Relaxed point defects in SrCa2P2 (Pnma)

Each is one defect in a periodic cell, named by the atoms that it adds and removes. Nearby atoms may have rearranged, and its site needn't be the most stable one. Unless it was free, the lattice is the bulk crystal's, which may come from another functional.

P in place of one Ca atom (Ca31P33Sr16, charge +2, atomic moments summing to 0.4 μB), loosely relaxed in r2SCAN+rVV10:
80
Lattice="7.7529 -8.4192 0 7.7529 8.4192 0 0 0 16.2497" pbc="T T T"
P 5.833 -5.293 0.634
P 13.584 -1.02 0.634
P 5.783 -1.062 0.704
P 5.783 3.164 0.703
Ca 8.694 -5.255 1.013
Ca 8.693 7.36 1.01
Ca 8.704 -1.046 1.067
Ca 8.706 3.149 1.068
Sr 4.015 -3.196 1.737
Sr 11.768 -3.118 1.735
Sr 11.802 1.054 1.687
Sr 4.114 1.05 1.844
P 1.231 1.053 3.143
P 8.881 -3.173 3.286
P 8.889 1.052 3.268
P 8.882 5.279 3.286
Ca 6.616 -5.256 3.476
Ca 6.615 -1.085 3.527
Ca 14.37 -1.056 3.473
Ca 6.617 3.193 3.529
Ca 10.484 -5.229 4.615
Ca 2.733 -1.083 4.613
Ca 10.47 -1.041 4.581
Ca 10.47 3.146 4.58
P 5.006 -3.162 4.84
P 12.829 1.052 4.816
P 5.006 5.27 4.838
P 5.01 1.055 4.856
Sr 7.917 -7.362 6.418
Sr 7.863 -3.181 6.402
Sr 7.839 1.057 6.353
Sr 7.862 5.283 6.403
Ca 12.604 -1.013 7.003
Ca 12.605 3.121 7.003
Ca 4.827 -1.057 7.071
Ca 4.828 3.166 7.072
P 9.644 -1.015 7.376
P 9.645 3.124 7.376
P 9.672 -5.248 7.543
P 1.918 -1.064 7.541
P 5.804 -3.18 8.83
P 5.787 1.054 8.848
P 13.556 1.054 8.815
P 5.807 5.289 8.831
Ca 10.672 -2.993 9.047
Ca 10.669 5.102 9.05
Ca 10.637 1.054 9.136
Ca 2.923 1.052 9.202
Sr 7.586 -1.06 9.847
Sr 7.587 3.167 9.849
Sr 7.582 -5.32 9.976
Sr 7.584 7.429 9.978
P 10.422 -1.14 11.376
P 10.422 3.239 11.378
Ca 5.007 -3.164 11.637
Ca 12.736 1.054 11.625
Ca 5.008 5.272 11.637
P 2.635 -0.721 11.73
Ca 5.103 1.05 11.691
P 2.628 2.812 11.731
Ca 8.872 1.05 12.719
Ca 8.816 -3.143 12.807
P 1.869 1.044 12.845
Ca 8.814 5.245 12.806
P 6.465 -5.128 12.953
P 14.219 -1.184 12.953
P 6.597 -1.05 12.959
P 6.593 3.154 12.959
Sr 11.486 -1.059 14.528
Sr 11.487 3.161 14.532
Sr 3.853 -1.137 14.567
Sr 3.849 3.24 14.566
Ca 6.901 -7.366 14.807
P 1.982 1.05 15.114
Ca 6.767 -3.175 15.217
Ca 6.796 1.051 15.209
Ca 6.765 5.279 15.216
P 9.681 1.051 15.536
P 9.7 -3.172 15.568
P 9.699 5.276 15.566

P in place of one Ca atom (Ca31P33Sr16, charge -2, atomic moments summing to 0.5 μB), relaxed in r2SCAN+rVV10:
80
Lattice="7.7529 -8.4192 0 7.7529 8.4192 0 0 0 16.2497" pbc="T T T"
P 5.817 -1.02 0.714
P 5.812 3.141 0.711
P 5.701 -5.151 0.791
P 13.453 -1.133 0.795
Ca 8.559 -5.339 1.063
Ca 8.715 -1.04 1.065
Ca 8.715 3.159 1.063
Ca 8.564 7.464 1.08
Sr 11.674 -3.253 1.716
Sr 3.921 -3.04 1.715
Sr 11.806 1.068 1.711
Sr 4.053 1.061 1.811
P 8.863 -3.154 3.332
P 8.891 1.066 3.303
P 8.863 5.285 3.34
P 1.058 1.063 3.407
Ca 6.608 -1.067 3.525
Ca 6.604 3.194 3.521
Ca 6.546 -5.209 3.551
Ca 14.296 -1.079 3.553
Ca 10.428 -5.271 4.649
Ca 10.476 -1.047 4.606
Ca 10.481 3.178 4.601
Ca 2.686 -1.015 4.661
P 4.983 -3.121 4.885
P 5.015 1.064 4.879
P 12.741 1.063 4.891
P 4.982 5.25 4.876
Sr 7.869 -3.16 6.43
Sr 7.865 1.054 6.37
Sr 7.879 5.301 6.43
Sr 7.855 -7.363 6.463
Ca 4.839 -1.073 7.092
Ca 12.579 -1.028 7.091
Ca 12.587 3.134 7.09
Ca 4.838 3.202 7.068
P 9.648 -1.03 7.43
P 9.647 3.146 7.418
P 9.67 -5.242 7.456
P 1.933 -1.036 7.489
P 5.874 -3.206 8.828
P 5.831 1.065 8.816
P 5.868 5.305 8.811
P 13.537 1.051 8.858
Ca 2.93 1.117 9.134
Ca 10.67 5.191 9.141
Ca 10.666 -3.097 9.163
Ca 10.632 1.054 9.198
Sr 7.6 -1.053 9.87
Sr 7.62 3.176 9.853
Sr 7.69 -5.395 10.049
Sr 7.664 7.461 10.036
P 10.525 -4.978 11.362
P 2.706 -1.436 11.383
P 10.441 -0.998 11.402
P 10.458 3.114 11.41
Ca 5.024 -3.162 11.632
Ca 5.044 1.118 11.63
Ca 5.014 5.231 11.622
Ca 12.708 1.044 11.661
P 2.11 0.678 11.852
Ca 8.85 -3.044 12.777
Ca 8.879 1.048 12.771
Ca 8.805 5.076 12.817
P 6.546 -0.995 12.947
P 6.516 -5.096 12.952
P 14.228 -1.25 12.96
P 6.581 3.109 12.974
Ca 7.833 -7.399 13.963
Sr 3.556 -0.955 14.391
Sr 3.589 3.074 14.423
Sr 11.566 -1.021 14.593
Sr 11.58 3.138 14.598
Ca 6.719 -3.115 15.223
Ca 6.737 1.053 15.195
Ca 6.715 5.255 15.248
P 9.656 -3.169 15.559
P 9.682 1.061 15.568
P 9.654 5.288 15.571
P 2.103 1.062 15.887

Sr in place of one P atom (Ca32P31Sr17, charge +1, atomic moments summing to 0.5 μB), relaxed in r2SCAN+rVV10:
80
Lattice="7.7529 -8.4192 0 7.7529 8.4192 0 0 0 16.2497" pbc="T T T"
P 5.827 -1.049 0.646
P 5.819 3.157 0.646
P 5.932 -5.279 0.812
P 13.694 -1.027 0.812
Ca 8.813 -4.823 0.929
Ca 8.817 6.948 0.955
Ca 8.703 -0.988 1.07
Ca 8.696 3.096 1.075
Sr 11.756 -3.195 1.716
Sr 3.983 -3.108 1.722
Sr 4.014 1.054 1.748
Sr 11.726 1.047 1.755
Sr 7.603 -7.344 2.427
P 8.875 -3.013 3.286
P 8.876 1.049 3.315
P 8.847 5.095 3.303
Ca 6.554 -0.956 3.523
Ca 6.549 3.056 3.525
Ca 6.513 -4.684 3.631
Ca 6.51 6.806 3.62
Ca 10.422 -5.178 4.631
Ca 2.672 -1.137 4.601
Ca 10.482 -1.015 4.621
P 12.994 0.999 4.626
Ca 10.463 3.115 4.625
P 4.871 -3.024 4.912
P 4.912 1.048 4.852
P 4.895 5.122 4.924
Sr 7.885 1.047 6.42
Sr 7.887 -7.334 6.451
Sr 7.93 -3.164 6.459
Sr 7.922 5.217 6.456
Ca 4.897 -5.25 7.049
Ca 12.628 -1.07 7.063
Ca 4.793 -1.019 7.088
Ca 4.808 3.112 7.096
P 9.723 -1.038 7.438
P 9.731 3.123 7.439
P 9.709 -5.258 7.528
P 1.914 -1.063 7.496
P 5.862 -3.151 8.817
P 5.862 1.043 8.825
P 13.605 1.051 8.798
P 5.873 5.249 8.824
Ca 2.959 -3.172 9.194
Ca 10.722 -3.152 9.207
Ca 2.931 1.047 9.24
Ca 10.71 1.047 9.19
Sr 7.648 -5.263 9.878
Sr 7.656 -1.047 9.861
Sr 7.655 3.135 9.864
Sr 7.647 7.367 9.877
P 10.539 -1.043 11.415
P 10.533 3.142 11.412
P 10.523 -5.283 11.479
P 2.765 -1.043 11.468
Ca 5.049 -3.136 11.643
Ca 5.066 1.048 11.634
Ca 12.817 1.051 11.611
Ca 5.056 5.238 11.65
Ca 8.955 -3.133 12.708
Ca 8.945 1.047 12.734
Ca 8.953 5.234 12.71
Ca 1.156 1.049 12.76
P 6.647 -5.259 12.983
P 14.399 -1.053 12.983
P 6.638 -1.046 12.951
P 6.642 3.146 12.954
Sr 3.722 -1.011 14.542
Sr 11.582 -0.997 14.472
Sr 3.725 3.121 14.542
Sr 11.575 3.109 14.476
Ca 6.794 -3.087 15.116
Ca 6.799 5.198 15.12
Ca 6.818 -7.365 15.156
Ca 6.834 1.052 15.154
P 9.793 -3.016 15.463
P 9.783 5.129 15.472
P 9.776 1.054 15.569
P 1.825 1.061 15.788

Sr in place of one P atom (Ca32P31Sr17, charge +3), relaxed in r2SCAN+rVV10:
80
Lattice="7.7529 -8.4192 0 7.7529 8.4192 0 0 0 16.2497" pbc="T T T"
P 5.797 -1.056 0.682
P 5.799 3.157 0.681
P 5.913 -5.277 0.784
P 13.664 -1.038 0.786
Ca 8.76 -4.829 0.899
Ca 8.757 6.93 0.901
Ca 8.695 -0.994 1.05
Ca 8.698 3.095 1.051
Sr 4.008 -3.16 1.68
Sr 11.764 -3.162 1.68
Sr 11.704 1.056 1.734
Sr 4.03 1.053 1.773
Sr 7.478 -7.367 2.293
P 8.903 -3.115 3.293
P 8.927 1.05 3.322
P 8.902 5.211 3.294
Ca 6.583 -0.958 3.538
Ca 6.582 3.061 3.536
Ca 6.513 -4.71 3.615
Ca 6.517 6.814 3.616
Ca 10.489 -1.065 4.635
P 13.134 1.052 4.632
Ca 10.491 3.166 4.632
Ca 10.493 -5.216 4.677
Ca 2.737 -1.1 4.676
P 4.94 1.051 4.839
P 4.918 -3.02 4.912
P 4.919 5.125 4.912
Sr 7.898 1.048 6.439
Sr 7.913 -7.369 6.5
Sr 7.912 -3.112 6.497
Sr 7.911 5.215 6.497
Ca 4.882 -5.241 7.104
Ca 12.636 -1.076 7.103
Ca 4.821 -1.012 7.127
Ca 4.821 3.113 7.127
P 9.739 -1.028 7.429
P 9.736 3.129 7.427
P 9.675 -5.248 7.481
P 1.921 -1.071 7.48
P 5.86 -3.14 8.83
P 5.862 1.05 8.828
P 13.613 1.05 8.803
P 5.862 5.242 8.83
Ca 2.949 -3.172 9.209
Ca 10.703 -3.147 9.209
Ca 2.922 1.05 9.235
Ca 10.704 1.051 9.205
Sr 7.635 -5.249 9.884
Sr 7.653 -1.037 9.882
Sr 7.653 3.138 9.883
Sr 7.636 7.35 9.886
P 10.533 -1.043 11.41
P 10.531 3.144 11.413
P 10.51 -5.285 11.458
P 2.757 -1.037 11.458
Ca 5.045 -3.134 11.646
Ca 5.061 1.049 11.626
Ca 12.818 1.051 11.606
Ca 5.046 5.234 11.646
Ca 8.953 -3.134 12.701
Ca 1.157 1.049 12.742
Ca 8.932 1.049 12.731
Ca 8.95 5.235 12.701
P 6.655 -5.261 12.988
P 14.405 -1.057 12.989
P 6.625 -1.041 12.97
P 6.624 3.139 12.97
Sr 11.561 -0.997 14.444
Sr 11.562 3.098 14.447
Sr 3.704 -0.998 14.524
Sr 3.703 3.099 14.526
Ca 6.799 -7.368 15.106
Ca 6.776 -3.07 15.087
Ca 6.774 5.172 15.085
Ca 6.815 1.05 15.151
P 9.79 -3.028 15.471
P 9.789 5.131 15.472
P 9.756 1.05 15.571
P 1.818 1.049 15.872

Sr in place of one P atom (Ca32P31Sr17, charge +5), loosely relaxed in r2SCAN+rVV10:
80
Lattice="7.7529 -8.4192 0 7.7529 8.4192 0 0 0 16.2497" pbc="T T T"
P 5.83 -1.076 0.663
P 5.833 3.176 0.661
P 5.867 -5.29 0.769
Ca 8.67 -4.771 0.785
P 13.613 -1.024 0.771
Ca 8.666 6.872 0.784
Ca 8.699 -0.993 1.004
Ca 8.702 3.091 1.006
Sr 11.739 -3.186 1.625
Sr 3.986 -3.138 1.626
Sr 4.138 1.052 1.686
Sr 11.67 1.058 1.737
Sr 7.466 -7.369 2.187
P 8.912 -3.271 3.267
P 8.913 5.374 3.266
P 8.905 1.051 3.352
Ca 6.545 -0.957 3.528
Ca 6.543 3.059 3.526
Ca 6.444 -4.724 3.579
Ca 6.447 6.826 3.58
Ca 10.469 -1.135 4.633
P 13.31 1.051 4.608
Ca 10.474 3.237 4.629
P 4.722 1.051 4.716
Ca 10.57 -5.08 4.791
Ca 2.817 -1.235 4.791
P 4.963 -3.028 4.96
P 4.963 5.131 4.961
Sr 7.913 1.047 6.45
Sr 7.878 -3.136 6.532
Sr 7.877 5.247 6.532
Sr 7.887 -7.372 6.626
Ca 4.886 -5.238 7.132
Ca 12.642 -1.079 7.131
Ca 4.83 -1.02 7.199
Ca 4.828 3.121 7.2
P 9.74 -1.038 7.393
P 9.736 3.14 7.392
P 9.676 -5.248 7.499
P 1.927 -1.07 7.499
P 5.856 -3.142 8.849
P 5.878 1.051 8.808
P 13.606 1.051 8.824
P 5.856 5.244 8.85
Ca 2.94 -3.186 9.214
Ca 10.693 -3.132 9.214
Ca 10.691 1.051 9.197
Ca 2.919 1.05 9.258
Sr 7.628 -5.238 9.911
Sr 7.659 -1.036 9.886
Sr 7.658 3.138 9.888
Sr 7.629 7.337 9.91
P 10.533 -1.041 11.389
P 10.53 3.141 11.39
P 10.508 -5.296 11.458
P 2.753 -1.025 11.461
Ca 5.035 -3.133 11.644
Ca 5.065 1.048 11.61
Ca 12.801 1.051 11.605
Ca 5.036 5.231 11.645
Ca 8.959 -3.129 12.682
Ca 8.941 1.049 12.713
Ca 1.137 1.051 12.71
Ca 8.956 5.228 12.682
P 6.664 -5.267 12.996
P 14.415 -1.051 12.997
P 6.617 -1.035 12.954
P 6.616 3.132 12.955
Sr 11.557 -0.982 14.408
Sr 11.557 3.081 14.411
Sr 3.697 -0.99 14.5
Sr 3.695 3.09 14.5
Ca 6.754 -3.051 15.022
Ca 6.753 5.15 15.02
Ca 6.831 1.048 15.111
Ca 14.519 1.05 15.081
P 9.8 -3.013 15.429
P 9.8 5.114 15.43
P 9.754 1.049 15.564
P 1.784 1.05 16.051

Sr in place of one P atom (Ca32P31Sr17, charge +2, atomic moments summing to 0.3 μB), relaxed in r2SCAN+rVV10:
80
Lattice="7.7529 -8.4192 0 7.7529 8.4192 0 0 0 16.2497" pbc="T T T"
P 5.825 -1.056 0.66
P 5.821 3.157 0.66
P 5.932 -5.28 0.806
P 13.686 -1.036 0.808
Ca 8.809 -4.821 0.922
Ca 8.809 6.923 0.924
Ca 8.704 -0.995 1.07
Ca 8.702 3.096 1.07
Sr 11.745 -3.197 1.708
Sr 3.991 -3.117 1.708
Sr 4.006 1.05 1.738
Sr 11.732 1.051 1.753
Sr 7.618 -7.369 2.318
P 8.843 -3.045 3.326
P 8.926 1.05 3.322
P 8.843 5.142 3.325
Ca 6.562 -0.952 3.53
Ca 6.563 3.054 3.53
Ca 6.504 -4.717 3.608
Ca 6.508 6.82 3.61
Ca 10.469 -5.191 4.618
Ca 2.713 -1.126 4.615
Ca 10.482 -1.05 4.63
P 13.124 1.054 4.634
Ca 10.481 3.151 4.631
P 4.906 -3.038 4.918
P 4.93 1.052 4.852
P 4.906 5.141 4.917
Sr 7.884 1.052 6.422
Sr 7.902 -7.369 6.499
Sr 7.909 -3.1 6.475
Sr 7.911 5.199 6.474
Ca 4.882 -5.243 7.091
Ca 12.634 -1.075 7.091
Ca 4.8 -1.012 7.103
Ca 4.802 3.113 7.104
P 9.734 -1.02 7.436
P 9.735 3.121 7.438
P 9.663 -5.243 7.479
P 1.911 -1.077 7.481
P 5.856 -3.14 8.824
P 5.855 1.05 8.826
P 13.612 1.05 8.808
P 5.857 5.242 8.823
Ca 2.949 -3.172 9.206
Ca 10.702 -3.146 9.204
Ca 2.921 1.05 9.227
Ca 10.709 1.05 9.207
Sr 7.634 -5.241 9.888
Sr 7.649 -1.045 9.875
Sr 7.648 3.145 9.876
Sr 7.634 7.343 9.889
P 10.532 -1.045 11.412
P 10.53 3.144 11.414
P 10.508 -5.282 11.451
P 2.755 -1.039 11.453
Ca 5.046 -3.134 11.649
Ca 5.052 1.049 11.633
Ca 12.814 1.051 11.616
Ca 5.045 5.234 11.647
Ca 8.948 -3.133 12.703
Ca 8.944 1.05 12.741
Ca 8.947 5.233 12.705
Ca 1.158 1.05 12.76
P 6.648 -5.26 12.984
P 14.398 -1.057 12.984
P 6.633 -1.041 12.961
P 6.631 3.141 12.961
Sr 3.713 -1.006 14.532
Sr 11.576 -0.996 14.462
Sr 3.713 3.104 14.531
Sr 11.576 3.099 14.463
Ca 6.807 -7.368 15.129
Ca 6.791 -3.084 15.109
Ca 6.789 5.186 15.109
Ca 6.827 1.05 15.159
P 9.795 -3.016 15.464
P 9.792 5.117 15.465
P 9.773 1.051 15.579
P 1.81 1.051 15.796

Sr in place of one P atom (Ca32P31Sr17, charge +4, atomic moments summing to 0.2 μB), relaxed in r2SCAN+rVV10:
80
Lattice="7.7529 -8.4192 0 7.7529 8.4192 0 0 0 16.2497" pbc="T T T"
P 5.811 -1.061 0.683
P 5.81 3.164 0.682
P 5.896 -5.284 0.783
Ca 8.721 -4.804 0.842
P 13.648 -1.031 0.784
Ca 8.719 6.905 0.841
Ca 8.699 -0.996 1.031
Ca 8.699 3.096 1.031
Sr 4.003 -3.15 1.663
Sr 11.756 -3.166 1.664
Sr 11.687 1.051 1.729
Sr 4.079 1.051 1.753
Sr 7.482 -7.368 2.246
P 8.916 -3.207 3.28
P 8.925 1.051 3.336
P 8.915 5.307 3.28
Ca 6.577 -0.964 3.54
Ca 6.577 3.067 3.54
Ca 6.478 -4.72 3.609
Ca 6.479 6.824 3.61
Ca 10.486 -1.097 4.637
P 13.193 1.054 4.615
Ca 10.486 3.199 4.638
Ca 10.532 -5.182 4.729
Ca 2.778 -1.135 4.728
P 4.886 1.052 4.805
P 4.936 -3.021 4.933
P 4.936 5.125 4.933
Sr 7.901 1.051 6.441
Sr 7.899 -3.121 6.507
Sr 7.899 5.22 6.506
Sr 7.895 -7.368 6.553
Ca 4.884 -5.238 7.121
Ca 12.638 -1.08 7.121
Ca 4.831 -1.015 7.163
Ca 4.832 3.116 7.163
P 9.739 -1.034 7.415
P 9.737 3.134 7.417
P 9.677 -5.249 7.485
P 1.924 -1.07 7.485
P 5.864 -3.145 8.842
P 5.871 1.05 8.825
P 13.613 1.051 8.808
P 5.866 5.246 8.842
Ca 2.949 -3.176 9.215
Ca 10.703 -3.143 9.214
Ca 2.921 1.05 9.248
Ca 10.702 1.051 9.199
Sr 7.637 -5.259 9.902
Sr 7.658 -1.039 9.887
Sr 7.658 3.138 9.888
Sr 7.636 7.36 9.903
P 10.537 -1.041 11.401
P 10.533 3.142 11.403
P 10.511 -5.291 11.463
P 2.757 -1.03 11.465
Ca 5.043 -3.132 11.649
Ca 5.065 1.048 11.621
Ca 12.819 1.051 11.601
Ca 5.043 5.231 11.649
Ca 8.957 -3.131 12.695
Ca 8.937 1.049 12.725
Ca 1.144 1.05 12.73
Ca 8.954 5.231 12.696
P 6.661 -5.262 12.997
P 14.41 -1.055 12.996
P 6.623 -1.038 12.97
P 6.621 3.136 12.97
Sr 11.56 -0.993 14.429
Sr 11.56 3.095 14.43
Sr 3.707 -1.001 14.523
Sr 3.706 3.101 14.523
Ca 6.765 -3.064 15.064
Ca 6.823 1.05 15.139
Ca 14.537 1.051 15.096
Ca 6.764 5.165 15.063
P 9.796 -3.019 15.456
P 9.795 5.121 15.455
P 9.755 1.051 15.569
P 1.807 1.05 15.96

Ca in place of one P atom (Ca33P31Sr16, charge +1, atomic moments summing to 0.5 μB), loosely relaxed in r2SCAN+rVV10:
80
Lattice="7.7529 -8.4192 0 7.7529 8.4192 0 0 0 16.2497" pbc="T T T"
P 5.836 -1.057 0.649
P 5.813 3.167 0.644
P 5.952 -5.303 0.84
P 13.709 -1.011 0.822
Ca 8.849 -4.902 0.986
Ca 8.862 7.027 1
Ca 8.698 -1.004 1.07
Ca 8.688 3.113 1.079
Sr 11.756 -3.185 1.729
Sr 3.979 -3.103 1.743
Sr 3.991 1.049 1.738
Sr 11.684 1.044 1.742
Ca 7.319 -7.363 2.384
P 8.885 -2.992 3.296
P 8.883 1.061 3.32
P 8.845 5.091 3.318
Ca 6.546 -0.95 3.529
Ca 6.534 3.043 3.519
Ca 6.559 -4.682 3.641
Ca 6.55 6.793 3.617
Ca 10.424 -5.175 4.607
Ca 2.683 -1.126 4.554
Ca 10.49 -1.011 4.624
P 13.021 0.976 4.599
Ca 10.476 3.131 4.617
P 4.879 -3.03 4.909
P 4.9 1.052 4.85
P 4.909 5.123 4.927
Sr 7.895 -7.318 6.411
Sr 7.876 1.034 6.421
Sr 7.935 -3.144 6.463
Sr 7.925 5.205 6.466
Ca 4.909 -5.234 7.052
Ca 12.641 -1.081 7.068
Ca 4.798 -1.016 7.075
Ca 4.808 3.109 7.089
P 9.739 -1.028 7.443
P 9.742 3.115 7.435
P 9.706 -5.252 7.51
P 1.908 -1.058 7.459
P 5.856 -3.143 8.818
P 5.861 1.045 8.831
P 13.615 1.054 8.789
P 5.869 5.241 8.828
Ca 2.951 -3.169 9.189
Ca 10.72 -3.151 9.212
Ca 2.93 1.047 9.224
Ca 10.721 1.05 9.195
Sr 7.645 -5.251 9.871
Sr 7.659 -1.054 9.859
Sr 7.658 3.145 9.87
Sr 7.645 7.356 9.855
P 10.539 -1.045 11.426
P 10.532 3.141 11.416
P 10.521 -5.28 11.466
P 2.758 -1.047 11.451
Ca 5.046 -3.139 11.643
Ca 5.057 1.049 11.644
Ca 12.817 1.048 11.616
Ca 5.062 5.235 11.653
Ca 8.949 -3.137 12.711
Ca 8.94 1.044 12.738
Ca 8.951 5.235 12.712
Ca 1.174 1.051 12.764
P 6.642 -5.262 12.987
P 14.4 -1.053 12.981
P 6.64 -1.05 12.952
P 6.647 3.146 12.961
Sr 3.737 -1.003 14.545
Sr 11.571 -1.004 14.476
Sr 3.725 3.108 14.536
Sr 11.562 3.109 14.475
Ca 6.828 -7.365 15.149
Ca 6.814 -3.11 15.138
Ca 6.82 5.213 15.135
Ca 6.827 1.051 15.161
P 9.787 -3.041 15.485
P 9.785 5.148 15.49
P 9.764 1.051 15.57
P 1.838 1.061 15.745

Ca in place of one P atom (Ca33P31Sr16, charge +3), relaxed in r2SCAN+rVV10:
80
Lattice="7.7529 -8.4192 0 7.7529 8.4192 0 0 0 16.2497" pbc="T T T"
P 5.784 -1.063 0.689
P 5.786 3.164 0.688
P 5.94 -5.306 0.811
P 13.692 -1.011 0.811
Ca 8.792 -4.885 0.937
Ca 8.79 6.986 0.935
Ca 8.689 -1.003 1.054
Ca 8.692 3.105 1.055
Sr 4.024 -3.188 1.693
Sr 11.778 -3.132 1.692
Sr 11.674 1.053 1.727
Sr 4.001 1.053 1.757
Ca 7.321 -7.368 2.24
P 8.923 -3.099 3.29
P 8.912 1.05 3.332
P 8.924 5.202 3.29
Ca 6.576 -0.959 3.537
Ca 6.577 3.062 3.538
Ca 6.563 -4.739 3.631
Ca 6.564 6.841 3.63
Ca 10.499 -1.053 4.631
P 13.129 1.051 4.587
Ca 10.499 3.156 4.63
Ca 10.49 -5.196 4.667
Ca 2.738 -1.12 4.666
P 4.906 1.052 4.82
P 4.939 -3.031 4.909
P 4.938 5.134 4.91
Sr 7.891 1.052 6.44
Sr 7.905 -7.367 6.458
Sr 7.911 -3.101 6.494
Sr 7.911 5.2 6.492
Ca 4.889 -5.231 7.102
Ca 12.641 -1.087 7.103
Ca 4.817 -1.012 7.122
Ca 4.819 3.114 7.122
P 9.743 -1.024 7.428
P 9.743 3.126 7.427
P 9.667 -5.248 7.464
P 1.912 -1.071 7.463
P 5.86 -3.138 8.831
P 5.859 1.051 8.825
P 13.617 1.051 8.79
P 5.861 5.239 8.83
Ca 2.947 -3.169 9.211
Ca 10.701 -3.149 9.211
Ca 2.917 1.05 9.228
Ca 10.71 1.051 9.205
Sr 7.635 -5.251 9.883
Sr 7.653 -1.04 9.885
Sr 7.653 3.141 9.885
Sr 7.635 7.352 9.884
P 10.532 -1.043 11.414
P 10.529 3.144 11.416
P 10.509 -5.282 11.451
P 2.755 -1.04 11.451
Ca 5.049 -3.135 11.647
Ca 5.055 1.048 11.628
Ca 12.819 1.051 11.608
Ca 5.049 5.234 11.648
Ca 8.945 -3.135 12.701
Ca 1.16 1.05 12.74
Ca 8.928 1.049 12.736
Ca 8.943 5.235 12.702
P 6.649 -5.261 12.99
P 14.399 -1.057 12.99
P 6.624 -1.042 12.976
P 6.624 3.139 12.976
Sr 11.552 -0.99 14.446
Sr 11.553 3.091 14.448
Sr 3.711 -1 14.526
Sr 3.71 3.101 14.526
Ca 6.806 -7.369 15.104
Ca 6.788 -3.091 15.104
Ca 6.788 5.192 15.102
Ca 6.807 1.049 15.16
P 9.788 -3.04 15.488
P 9.788 5.142 15.488
P 9.746 1.051 15.575
P 1.824 1.05 15.836

Ca in place of one P atom (Ca33P31Sr16, charge +5), loosely relaxed in r2SCAN+rVV10:
80
Lattice="7.7529 -8.4192 0 7.7529 8.4192 0 0 0 16.2497" pbc="T T T"
P 5.83 -1.073 0.678
P 5.831 3.175 0.676
P 5.876 -5.295 0.773
Ca 8.687 -4.778 0.841
P 13.624 -1.021 0.774
Ca 8.684 6.879 0.842
Ca 8.703 -0.998 1.013
Ca 8.704 3.098 1.013
Sr 11.755 -3.173 1.642
Sr 4.001 -3.15 1.64
Sr 4.135 1.053 1.723
Sr 11.652 1.055 1.728
Ca 7.275 -7.368 2.039
P 8.928 -3.234 3.284
P 8.927 5.333 3.285
P 8.925 1.053 3.354
Ca 6.564 -0.963 3.543
Ca 6.56 3.066 3.54
Ca 6.492 -4.733 3.587
Ca 6.494 6.835 3.586
P 13.414 1.051 4.523
Ca 10.469 -1.136 4.641
Ca 10.474 3.238 4.64
P 4.755 1.051 4.747
Ca 10.576 -5.08 4.787
Ca 2.821 -1.235 4.787
P 4.969 -3.041 4.952
P 4.97 5.146 4.954
Sr 7.919 1.047 6.448
Sr 7.887 -3.126 6.531
Sr 7.886 5.234 6.533
Sr 7.912 -7.371 6.604
Ca 4.897 -5.219 7.135
Ca 12.652 -1.097 7.135
Ca 4.841 -1.017 7.197
Ca 4.839 3.12 7.199
P 9.751 -1.037 7.403
P 9.748 3.137 7.403
P 9.688 -5.242 7.499
P 1.938 -1.075 7.499
P 5.883 1.051 8.821
P 13.613 1.051 8.804
P 5.865 -3.14 8.855
P 5.866 5.243 8.855
Ca 2.949 -3.184 9.225
Ca 10.703 -3.134 9.225
Ca 10.702 1.051 9.198
Ca 2.924 1.051 9.263
Sr 7.635 -5.248 9.908
Sr 7.663 -1.038 9.897
Sr 7.662 3.139 9.899
Sr 7.636 7.348 9.907
P 10.535 -1.043 11.4
P 10.533 3.144 11.403
P 10.512 -5.299 11.475
P 2.759 -1.022 11.475
Ca 5.068 1.049 11.627
Ca 12.805 1.051 11.601
Ca 5.043 -3.126 11.651
Ca 5.044 5.225 11.651
Ca 8.958 -3.132 12.693
Ca 1.126 1.05 12.683
Ca 8.941 1.049 12.723
Ca 8.955 5.233 12.693
P 6.665 -5.266 12.989
P 14.415 -1.052 12.989
P 6.619 -1.038 12.971
P 6.618 3.135 12.971
Sr 11.558 -0.977 14.421
Sr 11.559 3.078 14.425
Sr 3.69 -0.98 14.534
Sr 3.691 3.08 14.535
Ca 6.765 -3.064 15.042
Ca 6.764 5.164 15.041
Ca 6.83 1.049 15.123
Ca 14.518 1.05 15.061
P 9.801 -3.022 15.447
P 9.799 5.124 15.446
P 9.751 1.05 15.569
P 1.741 1.05 16.142
